Relaxed structures: P-3m1 SrMg2N2(10-11) on P42/mmc PtS(101)

2 cells of SrMg2N2(10-11) on 2 of PtS(101), with [1-210] along [010]; the film is strained by −0.3% and −3.5% in the plane and +1.5% along its normal. The learned potential PET-MAD placed the film on the substrate, for up to three pairs of terminations. DFT then relaxed up to 6 Å on each side of the interface, with the rest of the substrate held and the rest of the film rigid, and the same atoms of each slab alone.

The interface (28 Mg, 28 N, 32 Pt, 32 S and 14 Sr atoms), relaxed in r2SCAN+rVV10:
134
Lattice="3.4764 0 0 0 14.0792 0 0 0 56" pbc="T T F"
S 3.476 3.448 6.848
S 3.476 10.487 6.848
Pt 1.737 2.14 7.64
Pt 1.737 9.18 7.64
Pt 0.002 5.553 7.656
Pt 0.002 12.593 7.656
S 0.001 0.762 8.304
S 0.001 7.801 8.304
S 0.002 5.122 9.859
S 0.002 12.162 9.859
Pt 0 0.27 10.578
Pt 1.74 3.781 10.574
Pt 0 7.31 10.578
Pt 1.74 10.821 10.574
S 0.002 2.452 11.335
S 0.002 9.491 11.335
S 0 6.826 12.841
S 0 13.865 12.841
Pt 0 1.975 13.596
Pt 1.738 5.495 13.596
Pt 0 9.015 13.596
Pt 1.738 12.535 13.596
S 0 4.164 14.352
S 0 11.204 14.352
S 0 1.503 15.864
S 0 8.543 15.864
Pt 1.738 0.172 16.619
Pt 0 3.692 16.619
Pt 1.738 7.212 16.619
Pt 0 10.732 16.619
S 0 5.881 17.375
S 0 12.921 17.375
S 0 3.22 18.887
S 0 10.259 18.887
Pt 1.738 1.889 19.642
Pt 0 5.409 19.642
Pt 1.738 8.929 19.642
Pt 0 12.449 19.642
S 0 0.558 20.398
S 0 7.598 20.398
S 0 4.937 21.909
S 0 11.976 21.909
Pt 0 0.086 22.665
Pt 1.738 3.606 22.665
Pt 0 7.126 22.665
Pt 1.738 10.646 22.665
S 0 2.275 23.421
S 0 9.315 23.421
S 0.049 6.642 24.932
S 3.428 13.681 24.932
Pt 3.405 1.82 25.682
Pt 1.781 5.312 25.726
Pt 0.073 8.859 25.682
Pt 1.697 12.352 25.726
S 0.034 3.97 26.504
S 3.444 11.009 26.504
S 3.232 1.312 27.907
S 0.247 8.352 27.907
Pt 2.046 6.92 28.408
Pt 1.433 13.96 28.408
Pt 0.217 3.45 28.791
Pt 3.262 10.49 28.791
S 0.341 5.65 29.183
S 3.138 12.689 29.183
Mg 2.343 1.851 30.598
Mg 1.136 8.891 30.597
N 0.602 2.963 31.07
N 2.877 10.002 31.069
Sr 2.281 5.145 31.394
Sr 1.198 12.184 31.394
N 2.428 0.21 31.936
N 1.051 7.249 31.936
Mg 0.679 1.111 32.451
Mg 2.8 8.151 32.451
Mg 0.758 3.55 33.536
Mg 2.721 10.589 33.537
N 2.519 4.495 34.178
N 0.96 11.535 34.178
Sr 0.902 6.561 34.343
Sr 2.576 13.601 34.343
N 0.785 1.614 34.528
N 2.695 8.653 34.528
Mg 2.526 2.529 35.226
Mg 0.953 9.568 35.226
Mg 2.608 4.923 36.342
Mg 0.87 11.962 36.342
N 0.87 5.892 37.062
N 2.608 12.931 37.062
Sr 0.871 0.894 37.194
Sr 2.609 7.933 37.194
N 2.61 2.934 37.328
N 0.871 9.974 37.328
Mg 0.871 3.903 38.049
Mg 2.609 10.942 38.049
Mg 0.87 6.297 39.182
Mg 2.608 13.337 39.182
N 0.87 0.227 39.903
N 2.608 7.266 39.903
Sr 2.609 2.268 40.035
Sr 0.871 9.308 40.035
N 0.871 4.309 40.169
N 2.61 11.349 40.169
Mg 2.609 5.277 40.89
Mg 0.871 12.317 40.89
Mg 0.87 0.632 42.023
Mg 2.608 7.672 42.023
N 2.608 1.601 42.744
N 0.87 8.641 42.744
Sr 0.871 3.643 42.875
Sr 2.609 10.682 42.875
N 2.61 5.684 43.01
N 0.871 12.723 43.01
Mg 0.871 6.652 43.731
Mg 2.609 13.692 43.731
Mg 2.607 1.997 44.862
Mg 0.868 9.037 44.862
N 0.869 2.968 45.532
N 2.607 10.008 45.532
Sr 2.609 5.045 45.701
Sr 0.87 12.085 45.701
N 2.608 0.011 45.858
N 0.87 7.051 45.858
Mg 0.869 0.947 46.603
Mg 2.607 7.986 46.603
Mg 0.868 3.418 47.585
Mg 2.607 10.458 47.585
N 2.607 4.358 48.305
N 0.869 11.397 48.305
N 0.869 1.43 48.687
N 2.608 8.469 48.687
Sr 0.872 6.28 48.783
Sr 2.61 13.32 48.783
Mg 2.607 2.395 49.232
Mg 0.869 9.434 49.232

The strained slab of P-3m1 SrMg2N2(10-11) alone (28 Mg, 28 N and 14 Sr atoms), relaxed in r2SCAN+rVV10:
70
Lattice="3.4764 0 0 0 14.0792 0 0 0 32" pbc="T T F"
Mg 2.608 2.1 6.822
Mg 0.87 9.139 6.822
Sr 2.609 5.256 7.272
Sr 0.872 12.295 7.274
N 0.87 3.069 7.353
N 2.608 10.108 7.353
N 2.608 0.142 7.736
N 0.87 7.181 7.735
Mg 2.608 8.121 8.45
Mg 0.87 1.081 8.45
Mg 0.87 3.557 9.44
Mg 2.609 10.597 9.44
N 2.609 4.503 10.164
N 0.871 11.543 10.164
Sr 0.871 6.5 10.337
Sr 2.609 13.54 10.338
N 0.871 1.54 10.495
N 2.609 8.579 10.495
Mg 2.609 2.505 11.171
Mg 0.871 9.544 11.171
Mg 2.609 4.893 12.306
Mg 0.871 11.933 12.306
N 0.87 5.862 13.027
N 2.608 12.902 13.027
Sr 0.871 0.864 13.158
Sr 2.609 7.904 13.158
N 2.61 2.905 13.293
N 0.872 9.945 13.293
Mg 0.872 3.873 14.014
Mg 2.61 10.913 14.014
Mg 0.871 6.268 15.147
Mg 2.609 13.307 15.147
N 0.87 0.197 15.868
N 2.608 7.237 15.868
Sr 2.609 2.239 15.999
Sr 0.871 9.278 15.999
N 0.872 4.28 16.134
N 2.61 11.319 16.134
Mg 2.61 5.248 16.855
Mg 0.872 12.288 16.855
Mg 0.871 0.603 17.988
Mg 2.609 7.642 17.988
N 2.608 1.572 18.709
N 0.87 8.611 18.709
Sr 0.871 3.613 18.84
Sr 2.609 10.653 18.84
N 2.61 5.654 18.975
N 0.872 12.694 18.975
Mg 0.872 6.623 19.696
Mg 2.61 13.662 19.696
Mg 2.607 1.968 20.827
Mg 0.869 9.007 20.827
N 0.87 2.939 21.497
N 2.608 9.978 21.497
Sr 2.609 5.016 21.666
Sr 0.871 12.056 21.666
N 0.87 7.021 21.823
N 2.608 14.061 21.823
Mg 0.87 0.917 22.568
Mg 2.608 7.957 22.568
Mg 0.869 3.389 23.55
Mg 2.607 10.428 23.55
N 2.608 4.328 24.27
N 0.869 11.368 24.27
N 0.87 1.401 24.652
Sr 0.872 6.251 24.748
N 2.608 8.44 24.652
Sr 2.61 13.29 24.748
Mg 2.608 2.366 25.196
Mg 0.869 9.405 25.196
